Relaxed structures from a DFT study of these cases:
- a 2-atom Pd cluster on Ru(0001)
- a single Pd adatom on Ru(0001)
- a 3-atom Pd cluster on Ru(0001)
- a 4-atom Pd cluster on Ru(0001)
- a 5-atom Pd cluster on Ru(0001)
- a 6-atom Pd cluster on Ru(0001)

They can include metastable forms and reference structures, such as a clean host or a free molecule. Learned potentials proposed many of the starting structures, and made any amorphous part.

A slab (PdRu64), relaxed in r2SCAN+rVV10 with the first 32 atoms held:
65
Lattice="10.7864 0 0 5.3932 9.3413 0 0 0 24.9" pbc="T T F"
Ru 0 0 2
Ru 2.697 0 2
Ru 5.393 0 2
Ru 8.09 0 2
Ru 1.348 2.335 2
Ru 4.045 2.335 2
Ru 6.742 2.335 2
Ru 9.438 2.335 2
Ru 2.697 4.671 2
Ru 5.393 4.671 2
Ru 8.09 4.671 2
Ru 10.786 4.671 2
Ru 4.045 7.006 2
Ru 6.742 7.006 2
Ru 9.438 7.006 2
Ru 12.135 7.006 2
Ru 2.697 1.557 4.127
Ru 5.393 1.557 4.127
Ru 8.09 1.557 4.127
Ru 10.786 1.557 4.127
Ru 4.045 3.892 4.127
Ru 6.742 3.892 4.127
Ru 9.438 3.892 4.127
Ru 12.135 3.892 4.127
Ru 5.393 6.228 4.127
Ru 8.09 6.228 4.127
Ru 10.786 6.228 4.127
Ru 13.483 6.228 4.127
Ru 6.742 8.563 4.127
Ru 9.438 8.563 4.127
Ru 12.135 8.563 4.127
Ru 14.831 8.563 4.127
Ru 5.396 0.002 6.248
Ru 1.353 2.333 6.246
Ru 4.047 2.337 6.248
Ru 6.744 2.337 6.248
Ru 9.437 2.333 6.246
Ru 2.704 4.672 6.246
Ru 8.088 4.671 6.246
Ru 10.789 4.672 6.245
Ru 9.439 7.012 6.246
Ru 12.139 7.012 6.246
Ru 2.699 0.002 6.251
Ru 8.093 0.002 6.251
Ru 5.396 4.673 6.25
Ru 4.05 7.009 6.256
Ru 6.741 7.01 6.256
Ru 5.396 9.339 6.256
Ru 2.694 1.568 8.307
Ru 5.395 1.558 8.305
Ru 8.097 1.567 8.307
Ru 10.788 1.551 8.312
Ru 4.037 3.893 8.307
Ru 6.754 3.893 8.307
Ru 9.402 3.871 8.317
Ru 12.176 3.871 8.318
Ru 5.396 6.225 8.311
Ru 8.086 6.232 8.312
Ru 13.491 6.232 8.312
Ru 10.789 6.274 8.317
Ru 6.746 8.566 8.311
Ru 9.446 8.555 8.308
Ru 12.131 8.556 8.308
Ru 14.831 8.566 8.311
Pd 10.789 4.675 10.338

A slab (PdRu64), relaxed in RPBE with the first 32 atoms held:
65
Lattice="10.9376 0 0 5.4688 9.4723 0 0 0 25.2491" pbc="T T F"
Ru 0 0 2.028
Ru 2.735 0 2.028
Ru 5.469 0 2.028
Ru 8.203 0 2.028
Ru 1.367 2.368 2.028
Ru 4.102 2.368 2.028
Ru 6.837 2.368 2.028
Ru 9.57 2.368 2.028
Ru 2.735 4.737 2.028
Ru 5.469 4.737 2.028
Ru 8.203 4.737 2.028
Ru 10.937 4.737 2.028
Ru 4.102 7.104 2.028
Ru 6.836 7.104 2.028
Ru 9.57 7.104 2.028
Ru 12.305 7.104 2.028
Ru 2.735 1.579 4.185
Ru 5.469 1.579 4.185
Ru 8.203 1.579 4.185
Ru 10.937 1.579 4.185
Ru 4.102 3.947 4.185
Ru 6.836 3.947 4.185
Ru 9.57 3.947 4.185
Ru 12.305 3.947 4.185
Ru 5.469 6.315 4.185
Ru 8.203 6.315 4.185
Ru 10.937 6.315 4.185
Ru 13.672 6.315 4.185
Ru 6.837 8.683 4.185
Ru 9.57 8.683 4.185
Ru 12.305 8.683 4.185
Ru 15.039 8.683 4.185
Ru 2.734 0 6.338
Ru 5.469 0 6.335
Ru 8.203 0 6.338
Ru 1.37 2.364 6.333
Ru 4.101 2.368 6.335
Ru 6.836 2.368 6.335
Ru 9.567 2.364 6.334
Ru 2.739 4.735 6.333
Ru 5.469 4.737 6.338
Ru 8.198 4.735 6.333
Ru 10.937 4.736 6.33
Ru 4.104 7.106 6.343
Ru 6.833 7.106 6.343
Ru 9.569 7.109 6.334
Ru 12.306 7.109 6.334
Ru 5.469 9.469 6.343
Ru 2.73 1.588 8.419
Ru 5.469 1.579 8.417
Ru 8.207 1.588 8.419
Ru 10.938 1.57 8.424
Ru 4.091 3.946 8.419
Ru 6.846 3.946 8.419
Ru 9.54 3.929 8.43
Ru 12.335 3.929 8.43
Ru 5.469 6.312 8.424
Ru 8.195 6.319 8.424
Ru 10.937 6.349 8.431
Ru 13.68 6.319 8.424
Ru 6.838 8.684 8.424
Ru 9.576 8.675 8.419
Ru 12.298 8.675 8.419
Ru 15.037 8.684 8.424
Pd 10.937 4.733 10.512

A slab (PdRu64), relaxed in PBEsol with the first 32 atoms held:
65
Lattice="10.7644 0 0 5.3822 9.3222 0 0 0 24.8492" pbc="T T F"
Ru 0 0 1.996
Ru 2.692 0 1.996
Ru 5.382 0 1.996
Ru 8.073 0 1.996
Ru 1.345 2.33 1.996
Ru 4.037 2.33 1.996
Ru 6.728 2.33 1.996
Ru 9.419 2.33 1.996
Ru 2.692 4.662 1.996
Ru 5.382 4.662 1.996
Ru 8.073 4.662 1.996
Ru 10.764 4.662 1.996
Ru 4.037 6.992 1.996
Ru 6.728 6.992 1.996
Ru 9.419 6.992 1.996
Ru 12.11 6.992 1.996
Ru 2.692 1.554 4.119
Ru 5.382 1.554 4.119
Ru 8.073 1.554 4.119
Ru 10.764 1.554 4.119
Ru 4.037 3.884 4.119
Ru 6.728 3.884 4.119
Ru 9.419 3.884 4.119
Ru 12.11 3.884 4.119
Ru 5.382 6.215 4.119
Ru 8.073 6.215 4.119
Ru 10.764 6.215 4.119
Ru 13.456 6.215 4.119
Ru 6.728 8.546 4.119
Ru 9.419 8.546 4.119
Ru 12.11 8.546 4.119
Ru 14.801 8.546 4.119
Ru 2.69 -0.001 6.238
Ru 5.382 0 6.235
Ru 8.073 -0.001 6.238
Ru 1.347 2.326 6.234
Ru 4.037 2.33 6.235
Ru 6.727 2.33 6.235
Ru 9.416 2.326 6.234
Ru 2.695 4.661 6.234
Ru 5.381 4.661 6.238
Ru 8.068 4.661 6.234
Ru 10.764 4.661 6.236
Ru 4.038 6.992 6.244
Ru 6.725 6.992 6.244
Ru 9.416 6.996 6.234
Ru 12.112 6.995 6.234
Ru 5.381 9.32 6.244
Ru 10.764 1.547 8.299
Ru 2.686 1.562 8.291
Ru 5.382 1.553 8.289
Ru 8.077 1.562 8.291
Ru 4.027 3.883 8.291
Ru 6.736 3.884 8.291
Ru 9.372 3.857 8.305
Ru 12.155 3.858 8.305
Ru 5.382 6.211 8.296
Ru 8.067 6.218 8.299
Ru 13.46 6.218 8.299
Ru 10.764 6.267 8.306
Ru 6.73 8.547 8.296
Ru 9.423 8.537 8.291
Ru 12.104 8.537 8.291
Ru 14.797 8.547 8.296
Pd 10.764 4.657 10.297

A slab (Pd2Ru64), relaxed in r2SCAN+rVV10 with the first 32 atoms held:
66
Lattice="10.7864 0 0 5.3932 9.3413 0 0 0 24.9" pbc="T T F"
Ru 0 0 2
Ru 2.697 0 2
Ru 5.393 0 2
Ru 8.09 0 2
Ru 1.348 2.335 2
Ru 4.045 2.335 2
Ru 6.742 2.335 2
Ru 9.438 2.335 2
Ru 2.697 4.671 2
Ru 5.393 4.671 2
Ru 8.09 4.671 2
Ru 10.786 4.671 2
Ru 4.045 7.006 2
Ru 6.742 7.006 2
Ru 9.438 7.006 2
Ru 12.135 7.006 2
Ru 2.697 1.557 4.127
Ru 5.393 1.557 4.127
Ru 8.09 1.557 4.127
Ru 10.786 1.557 4.127
Ru 4.045 3.892 4.127
Ru 6.742 3.892 4.127
Ru 9.438 3.892 4.127
Ru 12.135 3.892 4.127
Ru 5.393 6.228 4.127
Ru 8.09 6.228 4.127
Ru 10.786 6.228 4.127
Ru 13.483 6.228 4.127
Ru 6.742 8.563 4.127
Ru 9.438 8.563 4.127
Ru 12.135 8.563 4.127
Ru 14.831 8.563 4.127
Ru 2.691 0.003 6.25
Ru 5.394 0.006 6.244
Ru 8.096 0.004 6.245
Ru 4.046 2.339 6.25
Ru 6.747 2.341 6.242
Ru 2.7 4.67 6.25
Ru 5.397 4.673 6.247
Ru 8.091 4.672 6.25
Ru 10.786 4.665 6.249
Ru 4.052 7.008 6.242
Ru 6.743 7.007 6.25
Ru 9.432 7.003 6.24
Ru 12.139 7.004 6.244
Ru 0.004 0.003 6.257
Ru 1.349 2.336 6.261
Ru 9.443 2.337 6.257
Ru 2.702 1.559 8.318
Ru 5.396 1.588 8.313
Ru 8.097 1.556 8.31
Ru 10.784 1.556 8.313
Ru 4.05 3.895 8.306
Ru 6.738 3.885 8.304
Ru 9.44 3.902 8.309
Ru 12.139 3.896 8.318
Ru 5.385 6.229 8.304
Ru 8.103 6.236 8.306
Ru 10.752 6.198 8.318
Ru 13.511 6.215 8.312
Ru 9.395 8.548 8.318
Ru 6.751 8.56 8.309
Ru 12.162 8.578 8.331
Ru 14.835 8.57 8.31
Pd 12.097 6.957 10.375
Pd 10.725 9.335 10.375

A slab (Pd2Ru64), relaxed in RPBE with the first 32 atoms held:
66
Lattice="10.9376 0 0 5.4688 9.4723 0 0 0 25.2491" pbc="T T F"
Ru 0 0 2.028
Ru 2.735 0 2.028
Ru 5.469 0 2.028
Ru 8.203 0 2.028
Ru 1.367 2.368 2.028
Ru 4.102 2.368 2.028
Ru 6.837 2.368 2.028
Ru 9.57 2.368 2.028
Ru 2.735 4.737 2.028
Ru 5.469 4.737 2.028
Ru 8.203 4.737 2.028
Ru 10.937 4.737 2.028
Ru 4.102 7.104 2.028
Ru 6.836 7.104 2.028
Ru 9.57 7.104 2.028
Ru 12.305 7.104 2.028
Ru 2.735 1.579 4.185
Ru 5.469 1.579 4.185
Ru 8.203 1.579 4.185
Ru 10.937 1.579 4.185
Ru 4.102 3.947 4.185
Ru 6.836 3.947 4.185
Ru 9.57 3.947 4.185
Ru 12.305 3.947 4.185
Ru 5.469 6.315 4.185
Ru 8.203 6.315 4.185
Ru 10.937 6.315 4.185
Ru 13.672 6.315 4.185
Ru 6.837 8.683 4.185
Ru 9.57 8.683 4.185
Ru 12.305 8.683 4.185
Ru 15.039 8.683 4.185
Ru 0.001 0.002 6.344
Ru 2.726 0.001 6.337
Ru 5.467 0.004 6.33
Ru 8.205 0.001 6.334
Ru 4.1 2.37 6.337
Ru 6.838 2.372 6.328
Ru 9.572 2.368 6.344
Ru 12.302 2.367 6.347
Ru 2.735 4.734 6.337
Ru 5.469 4.737 6.333
Ru 8.202 4.736 6.336
Ru 10.934 4.729 6.337
Ru 4.106 7.104 6.328
Ru 6.835 7.103 6.336
Ru 9.562 7.099 6.327
Ru 12.307 7.101 6.33
Ru 2.736 1.58 8.429
Ru 5.469 1.605 8.424
Ru 8.209 1.577 8.422
Ru 10.931 1.575 8.425
Ru 4.105 3.949 8.418
Ru 6.83 3.938 8.415
Ru 12.307 3.947 8.429
Ru 9.569 3.955 8.42
Ru 5.458 6.314 8.415
Ru 8.217 6.323 8.417
Ru 10.905 6.284 8.431
Ru 13.695 6.302 8.424
Ru 6.843 8.678 8.42
Ru 9.527 8.67 8.431
Ru 15.041 8.689 8.422
Ru 12.323 8.693 8.451
Pd 5.392 0.006 10.548
Pd 12.271 7.035 10.548

A slab (Pd2Ru64), relaxed in PBEsol with the first 32 atoms held:
66
Lattice="10.7644 0 0 5.3822 9.3222 0 0 0 24.8492" pbc="T T F"
Ru 0 0 1.996
Ru 2.692 0 1.996
Ru 5.382 0 1.996
Ru 8.073 0 1.996
Ru 1.345 2.33 1.996
Ru 4.037 2.33 1.996
Ru 6.728 2.33 1.996
Ru 9.419 2.33 1.996
Ru 2.692 4.662 1.996
Ru 5.382 4.662 1.996
Ru 8.073 4.662 1.996
Ru 10.764 4.662 1.996
Ru 4.037 6.992 1.996
Ru 6.728 6.992 1.996
Ru 9.419 6.992 1.996
Ru 12.11 6.992 1.996
Ru 2.692 1.554 4.119
Ru 5.382 1.554 4.119
Ru 8.073 1.554 4.119
Ru 10.764 1.554 4.119
Ru 4.037 3.884 4.119
Ru 6.728 3.884 4.119
Ru 9.419 3.884 4.119
Ru 12.11 3.884 4.119
Ru 5.382 6.215 4.119
Ru 8.073 6.215 4.119
Ru 10.764 6.215 4.119
Ru 13.456 6.215 4.119
Ru 6.728 8.546 4.119
Ru 9.419 8.546 4.119
Ru 12.11 8.546 4.119
Ru 14.801 8.546 4.119
Ru 0.001 0.001 6.244
Ru 2.683 0.002 6.238
Ru 5.38 0.004 6.232
Ru 8.078 0.003 6.232
Ru 4.035 2.332 6.238
Ru 6.73 2.334 6.23
Ru 9.42 2.33 6.245
Ru 12.108 2.33 6.249
Ru 2.692 4.659 6.238
Ru 5.383 4.662 6.233
Ru 8.072 4.66 6.236
Ru 10.762 4.654 6.237
Ru 4.041 6.992 6.23
Ru 6.726 6.991 6.236
Ru 9.41 6.987 6.229
Ru 12.112 6.988 6.232
Ru 2.693 1.555 8.304
Ru 5.382 1.584 8.3
Ru 8.079 1.552 8.296
Ru 10.759 1.551 8.297
Ru 4.04 3.886 8.29
Ru 6.722 3.876 8.288
Ru 9.418 3.892 8.292
Ru 12.112 3.886 8.304
Ru 5.372 6.214 8.288
Ru 8.083 6.221 8.29
Ru 10.726 6.183 8.306
Ru 13.482 6.2 8.299
Ru 6.733 8.54 8.292
Ru 9.372 8.528 8.306
Ru 12.136 8.56 8.313
Ru 14.803 8.551 8.296
Pd 12.066 6.95 10.344
Pd 10.707 9.306 10.344

A slab (Pd3Ru64), relaxed in r2SCAN+rVV10 with the first 32 atoms held:
67
Lattice="10.7864 0 0 5.3932 9.3413 0 0 0 24.9" pbc="T T F"
Ru 0 0 2
Ru 2.697 0 2
Ru 5.393 0 2
Ru 8.09 0 2
Ru 1.348 2.335 2
Ru 4.045 2.335 2
Ru 6.742 2.335 2
Ru 9.438 2.335 2
Ru 2.697 4.671 2
Ru 5.393 4.671 2
Ru 8.09 4.671 2
Ru 10.786 4.671 2
Ru 4.045 7.006 2
Ru 6.742 7.006 2
Ru 9.438 7.006 2
Ru 12.135 7.006 2
Ru 2.697 1.557 4.127
Ru 5.393 1.557 4.127
Ru 8.09 1.557 4.127
Ru 10.786 1.557 4.127
Ru 4.045 3.892 4.127
Ru 6.742 3.892 4.127
Ru 9.438 3.892 4.127
Ru 12.135 3.892 4.127
Ru 5.393 6.228 4.127
Ru 8.09 6.228 4.127
Ru 10.786 6.228 4.127
Ru 13.483 6.228 4.127
Ru 6.742 8.563 4.127
Ru 9.438 8.563 4.127
Ru 12.135 8.563 4.127
Ru 14.831 8.563 4.127
Ru 2.705 0.005 6.25
Ru 8.085 0.005 6.249
Ru 10.789 0.01 6.242
Ru 1.353 2.34 6.244
Ru 9.437 2.34 6.245
Ru 2.697 4.668 6.244
Ru 5.395 4.664 6.249
Ru 8.093 4.668 6.245
Ru 10.788 4.672 6.246
Ru 6.751 7.003 6.243
Ru 9.444 7.008 6.245
Ru 12.133 7.008 6.244
Ru 14.825 7.003 6.243
Ru 5.395 0.004 6.263
Ru 4.049 2.336 6.263
Ru 6.741 2.335 6.263
Ru 2.695 1.558 8.315
Ru 5.395 1.558 8.316
Ru 8.095 1.557 8.315
Ru 10.788 1.584 8.305
Ru 4.045 3.897 8.314
Ru 6.744 3.896 8.314
Ru 9.441 3.894 8.302
Ru 12.135 3.894 8.302
Ru 5.395 6.186 8.331
Ru 8.114 6.215 8.305
Ru 10.788 6.227 8.302
Ru 13.462 6.216 8.305
Ru 6.779 8.586 8.331
Ru 9.438 8.561 8.315
Ru 12.138 8.561 8.315
Ru 14.797 8.586 8.331
Pd 10.788 0.044 10.402
Pd 6.78 6.986 10.401
Pd 14.796 6.986 10.401

A slab (Pd3Ru64), relaxed in RPBE with the first 32 atoms held:
67
Lattice="10.9376 0 0 5.4688 9.4723 0 0 0 25.2491" pbc="T T F"
Ru 0 0 2.028
Ru 2.735 0 2.028
Ru 5.469 0 2.028
Ru 8.203 0 2.028
Ru 1.367 2.368 2.028
Ru 4.102 2.368 2.028
Ru 6.837 2.368 2.028
Ru 9.57 2.368 2.028
Ru 2.735 4.737 2.028
Ru 5.469 4.737 2.028
Ru 8.203 4.737 2.028
Ru 10.937 4.737 2.028
Ru 4.102 7.104 2.028
Ru 6.836 7.104 2.028
Ru 9.57 7.104 2.028
Ru 12.305 7.104 2.028
Ru 2.735 1.579 4.185
Ru 5.469 1.579 4.185
Ru 8.203 1.579 4.185
Ru 10.937 1.579 4.185
Ru 4.102 3.947 4.185
Ru 6.836 3.947 4.185
Ru 9.57 3.947 4.185
Ru 12.305 3.947 4.185
Ru 5.469 6.315 4.185
Ru 8.203 6.315 4.185
Ru 10.937 6.315 4.185
Ru 13.672 6.315 4.185
Ru 6.837 8.683 4.185
Ru 9.57 8.683 4.185
Ru 12.305 8.683 4.185
Ru 15.039 8.683 4.185
Ru 2.74 0.003 6.338
Ru 5.469 0.003 6.349
Ru 8.198 0.003 6.338
Ru 10.938 0.009 6.329
Ru 1.37 2.371 6.33
Ru 4.104 2.367 6.349
Ru 6.833 2.367 6.349
Ru 9.568 2.371 6.33
Ru 2.733 4.732 6.33
Ru 5.469 4.73 6.338
Ru 8.205 4.732 6.33
Ru 10.938 4.736 6.33
Ru 6.843 7.1 6.329
Ru 9.574 7.105 6.33
Ru 12.301 7.105 6.33
Ru 15.032 7.1 6.329
Ru 2.733 1.58 8.425
Ru 5.469 1.579 8.426
Ru 8.205 1.58 8.425
Ru 10.938 1.602 8.415
Ru 4.1 3.948 8.425
Ru 6.838 3.948 8.425
Ru 9.573 3.948 8.412
Ru 12.302 3.948 8.412
Ru 5.469 6.276 8.449
Ru 8.223 6.303 8.415
Ru 10.938 6.312 8.412
Ru 13.652 6.303 8.415
Ru 6.87 8.703 8.449
Ru 9.57 8.681 8.425
Ru 12.305 8.681 8.425
Ru 15.005 8.702 8.449
Pd 10.937 0.067 10.571
Pd 6.893 7.071 10.571
Pd 14.981 7.071 10.571

A slab (Pd3Ru64), relaxed in PBEsol with the first 32 atoms held:
67
Lattice="10.7644 0 0 5.3822 9.3222 0 0 0 24.8492" pbc="T T F"
Ru 0 0 1.996
Ru 2.692 0 1.996
Ru 5.382 0 1.996
Ru 8.073 0 1.996
Ru 1.345 2.33 1.996
Ru 4.037 2.33 1.996
Ru 6.728 2.33 1.996
Ru 9.419 2.33 1.996
Ru 2.692 4.662 1.996
Ru 5.382 4.662 1.996
Ru 8.073 4.662 1.996
Ru 10.764 4.662 1.996
Ru 4.037 6.992 1.996
Ru 6.728 6.992 1.996
Ru 9.419 6.992 1.996
Ru 12.11 6.992 1.996
Ru 2.692 1.554 4.119
Ru 5.382 1.554 4.119
Ru 8.073 1.554 4.119
Ru 10.764 1.554 4.119
Ru 4.037 3.884 4.119
Ru 6.728 3.884 4.119
Ru 9.419 3.884 4.119
Ru 12.11 3.884 4.119
Ru 5.382 6.215 4.119
Ru 8.073 6.215 4.119
Ru 10.764 6.215 4.119
Ru 13.456 6.215 4.119
Ru 6.728 8.546 4.119
Ru 9.419 8.546 4.119
Ru 12.11 8.546 4.119
Ru 14.801 8.546 4.119
Ru 2.698 0.004 6.237
Ru 5.382 0.002 6.249
Ru 8.065 0.004 6.237
Ru 10.764 0.009 6.23
Ru 1.347 2.333 6.232
Ru 4.038 2.329 6.249
Ru 6.725 2.329 6.249
Ru 9.416 2.333 6.232
Ru 2.689 4.657 6.232
Ru 5.382 4.653 6.236
Ru 8.074 4.657 6.232
Ru 10.764 4.661 6.231
Ru 6.735 6.987 6.23
Ru 9.422 6.992 6.232
Ru 12.106 6.992 6.232
Ru 14.793 6.987 6.231
Ru 2.688 1.554 8.299
Ru 5.382 1.554 8.299
Ru 8.075 1.554 8.299
Ru 10.764 1.58 8.292
Ru 4.035 3.886 8.299
Ru 6.729 3.886 8.299
Ru 9.421 3.886 8.286
Ru 12.107 3.885 8.286
Ru 5.382 6.17 8.315
Ru 8.096 6.201 8.292
Ru 10.764 6.212 8.286
Ru 13.432 6.201 8.293
Ru 9.418 8.543 8.299
Ru 12.11 8.543 8.299
Ru 6.765 8.567 8.315
Ru 14.763 8.568 8.315
Pd 10.764 0.031 10.372
Pd 6.754 6.976 10.372
Pd 14.773 6.976 10.372

A slab (Pd4Ru64), relaxed in r2SCAN+rVV10 with the first 32 atoms held:
68
Lattice="10.7864 0 0 5.3932 9.3413 0 0 0 24.9" pbc="T T F"
Ru 0 0 2
Ru 2.697 0 2
Ru 5.393 0 2
Ru 8.09 0 2
Ru 1.348 2.335 2
Ru 4.045 2.335 2
Ru 6.742 2.335 2
Ru 9.438 2.335 2
Ru 2.697 4.671 2
Ru 5.393 4.671 2
Ru 8.09 4.671 2
Ru 10.786 4.671 2
Ru 4.045 7.006 2
Ru 6.742 7.006 2
Ru 9.438 7.006 2
Ru 12.135 7.006 2
Ru 2.697 1.557 4.127
Ru 5.393 1.557 4.127
Ru 8.09 1.557 4.127
Ru 10.786 1.557 4.127
Ru 4.045 3.892 4.127
Ru 6.742 3.892 4.127
Ru 9.438 3.892 4.127
Ru 12.135 3.892 4.127
Ru 5.393 6.228 4.127
Ru 8.09 6.228 4.127
Ru 10.786 6.228 4.127
Ru 13.483 6.228 4.127
Ru 6.742 8.563 4.127
Ru 9.438 8.563 4.127
Ru 12.135 8.563 4.127
Ru 14.831 8.563 4.127
Ru 5.397 -0.001 6.244
Ru 8.091 0.002 6.248
Ru 4.055 2.332 6.239
Ru 6.746 2.336 6.244
Ru 9.433 2.332 6.24
Ru 12.13 2.33 6.24
Ru 2.701 4.681 6.24
Ru 10.781 4.676 6.244
Ru 4.052 7.011 6.249
Ru 12.138 7.015 6.24
Ru 5.394 9.337 6.249
Ru 5.4 4.678 6.25
Ru 8.089 4.674 6.258
Ru 6.744 7.007 6.265
Ru 9.437 7.009 6.258
Ru 8.089 9.336 6.25
Ru 2.688 1.518 8.322
Ru 5.415 1.546 8.306
Ru 10.768 1.536 8.31
Ru 8.092 1.562 8.303
Ru 4.076 3.922 8.322
Ru 6.746 3.889 8.313
Ru 9.409 3.88 8.315
Ru 12.12 3.903 8.332
Ru 5.389 6.224 8.318
Ru 8.096 6.226 8.323
Ru 10.784 6.262 8.314
Ru 13.494 6.257 8.31
Ru 6.744 8.572 8.318
Ru 9.444 8.564 8.313
Ru 12.133 8.561 8.303
Ru 14.828 8.566 8.305
Pd 4.065 2.326 10.39
Pd 12.08 2.308 10.434
Pd 10.712 4.716 10.413
Pd 13.482 4.736 10.434

A slab (Pd4Ru64), relaxed in r2SCAN+rVV10 with the first 32 atoms held:
68
Lattice="10.7864 0 0 5.3932 9.3413 0 0 0 24.9" pbc="T T F"
Ru 0 0 2
Ru 2.697 0 2
Ru 5.393 0 2
Ru 8.09 0 2
Ru 1.348 2.335 2
Ru 4.045 2.335 2
Ru 6.742 2.335 2
Ru 9.438 2.335 2
Ru 2.697 4.671 2
Ru 5.393 4.671 2
Ru 8.09 4.671 2
Ru 10.786 4.671 2
Ru 4.045 7.006 2
Ru 6.742 7.006 2
Ru 9.438 7.006 2
Ru 12.135 7.006 2
Ru 2.697 1.557 4.127
Ru 5.393 1.557 4.127
Ru 8.09 1.557 4.127
Ru 10.786 1.557 4.127
Ru 4.045 3.892 4.127
Ru 6.742 3.892 4.127
Ru 9.438 3.892 4.127
Ru 12.135 3.892 4.127
Ru 5.393 6.228 4.127
Ru 8.09 6.228 4.127
Ru 10.786 6.228 4.127
Ru 13.483 6.228 4.127
Ru 6.742 8.563 4.127
Ru 9.438 8.563 4.127
Ru 12.135 8.563 4.127
Ru 14.831 8.563 4.127
Ru 5.387 0.004 6.247
Ru 8.096 0.004 6.248
Ru 6.742 2.343 6.231
Ru 5.395 4.672 6.249
Ru 8.089 4.672 6.249
Ru 4.051 7.002 6.231
Ru 6.742 7.005 6.249
Ru 9.432 7.002 6.231
Ru 12.135 6.999 6.247
Ru 0.004 0.003 6.258
Ru 2.693 0.003 6.258
Ru 1.348 2.335 6.265
Ru 4.041 2.337 6.258
Ru 9.442 2.337 6.258
Ru 2.696 4.666 6.258
Ru 10.787 4.666 6.258
Ru 2.707 1.551 8.324
Ru 5.38 1.613 8.318
Ru 8.104 1.614 8.318
Ru 10.777 1.551 8.324
Ru 4.057 3.899 8.308
Ru 6.742 3.868 8.301
Ru 9.427 3.899 8.308
Ru 12.135 3.904 8.324
Ru 5.372 6.24 8.301
Ru 8.111 6.24 8.301
Ru 10.745 6.188 8.318
Ru 13.525 6.188 8.318
Ru 9.383 8.547 8.318
Ru 14.887 8.547 8.318
Ru 6.742 8.55 8.308
Ru 12.135 8.563 8.322
Pd 5.304 0.052 10.364
Pd 8.18 0.052 10.364
Pd 12.135 6.903 10.364
Pd 12.135 8.563 12.347

A slab (Pd4Ru64), relaxed in r2SCAN+rVV10 with the first 32 atoms held:
68
Lattice="10.7864 0 0 5.3932 9.3413 0 0 0 24.9" pbc="T T F"
Ru 0 0 2
Ru 2.697 0 2
Ru 5.393 0 2
Ru 8.09 0 2
Ru 1.348 2.335 2
Ru 4.045 2.335 2
Ru 6.742 2.335 2
Ru 9.438 2.335 2
Ru 2.697 4.671 2
Ru 5.393 4.671 2
Ru 8.09 4.671 2
Ru 10.786 4.671 2
Ru 4.045 7.006 2
Ru 6.742 7.006 2
Ru 9.438 7.006 2
Ru 12.135 7.006 2
Ru 2.697 1.557 4.127
Ru 5.393 1.557 4.127
Ru 8.09 1.557 4.127
Ru 10.786 1.557 4.127
Ru 4.045 3.892 4.127
Ru 6.742 3.892 4.127
Ru 9.438 3.892 4.127
Ru 12.135 3.892 4.127
Ru 5.393 6.228 4.127
Ru 8.09 6.228 4.127
Ru 10.786 6.228 4.127
Ru 13.483 6.228 4.127
Ru 6.742 8.563 4.127
Ru 9.438 8.563 4.127
Ru 12.135 8.563 4.127
Ru 14.831 8.563 4.127
Ru 0.002 0.003 6.244
Ru 2.698 0.003 6.244
Ru 6.743 2.35 6.241
Ru 5.394 4.671 6.244
Ru 8.093 4.671 6.244
Ru 4.045 7.007 6.244
Ru 6.743 7.007 6.245
Ru 9.441 7.007 6.244
Ru 10.777 9.336 6.241
Ru 13.496 9.336 6.241
Ru 1.35 2.34 6.262
Ru 4.038 2.341 6.255
Ru 9.448 2.341 6.255
Ru 2.696 4.671 6.263
Ru 10.791 4.671 6.262
Ru 12.136 6.997 6.254
Ru 2.7 1.554 8.315
Ru 5.354 1.581 8.322
Ru 8.132 1.581 8.323
Ru 10.787 1.555 8.315
Ru 4.05 3.893 8.315
Ru 6.743 3.942 8.316
Ru 9.436 3.894 8.315
Ru 12.136 3.893 8.313
Ru 5.396 6.229 8.301
Ru 8.09 6.229 8.301
Ru 10.786 6.232 8.315
Ru 13.486 6.232 8.315
Ru 9.4 8.541 8.315
Ru 12.137 8.518 8.323
Ru 14.874 8.541 8.316
Ru 6.743 8.562 8.301
Pd 6.744 2.383 10.379
Pd 10.749 9.319 10.38
Pd 13.525 9.319 10.38
Pd 6.743 0.782 12.44

A slab (Pd4Ru64), relaxed in RPBE with the first 32 atoms held:
68
Lattice="10.9376 0 0 5.4688 9.4723 0 0 0 25.2491" pbc="T T F"
Ru 0 0 2.028
Ru 2.735 0 2.028
Ru 5.469 0 2.028
Ru 8.203 0 2.028
Ru 1.367 2.368 2.028
Ru 4.102 2.368 2.028
Ru 6.837 2.368 2.028
Ru 9.57 2.368 2.028
Ru 2.735 4.737 2.028
Ru 5.469 4.737 2.028
Ru 8.203 4.737 2.028
Ru 10.937 4.737 2.028
Ru 4.102 7.104 2.028
Ru 6.836 7.104 2.028
Ru 9.57 7.104 2.028
Ru 12.305 7.104 2.028
Ru 2.735 1.579 4.185
Ru 5.469 1.579 4.185
Ru 8.203 1.579 4.185
Ru 10.937 1.579 4.185
Ru 4.102 3.947 4.185
Ru 6.836 3.947 4.185
Ru 9.57 3.947 4.185
Ru 12.305 3.947 4.185
Ru 5.469 6.315 4.185
Ru 8.203 6.315 4.185
Ru 10.937 6.315 4.185
Ru 13.672 6.315 4.185
Ru 6.837 8.683 4.185
Ru 9.57 8.683 4.185
Ru 12.305 8.683 4.185
Ru 15.039 8.683 4.185
Ru 8.203 0 6.333
Ru 4.109 2.364 6.325
Ru 6.839 2.368 6.329
Ru 9.564 2.363 6.326
Ru 12.299 2.363 6.329
Ru 5.472 4.741 6.339
Ru 8.2 4.738 6.344
Ru 10.931 4.74 6.332
Ru 13.673 4.744 6.329
Ru 4.106 7.108 6.336
Ru 9.566 7.106 6.344
Ru 12.306 7.112 6.326
Ru 5.468 9.466 6.336
Ru 8.201 9.467 6.339
Ru 10.94 9.469 6.329
Ru 6.836 7.104 6.352
Ru 2.726 1.542 8.44
Ru 5.489 1.567 8.414
Ru 8.203 1.583 8.412
Ru 10.92 1.557 8.421
Ru 6.838 3.943 8.423
Ru 9.54 3.936 8.425
Ru 4.129 3.972 8.44
Ru 5.462 6.311 8.429
Ru 8.207 6.312 8.434
Ru 10.931 6.346 8.425
Ru 13.682 6.34 8.421
Ru 6.836 8.69 8.429
Ru 9.575 8.683 8.423
Ru 12.301 8.681 8.412
Ru 15.034 8.686 8.415
Ru 12.283 3.959 8.457
Pd 4.149 2.34 10.562
Pd 12.24 2.326 10.601
Pd 10.831 4.797 10.583
Pd 13.676 4.812 10.601
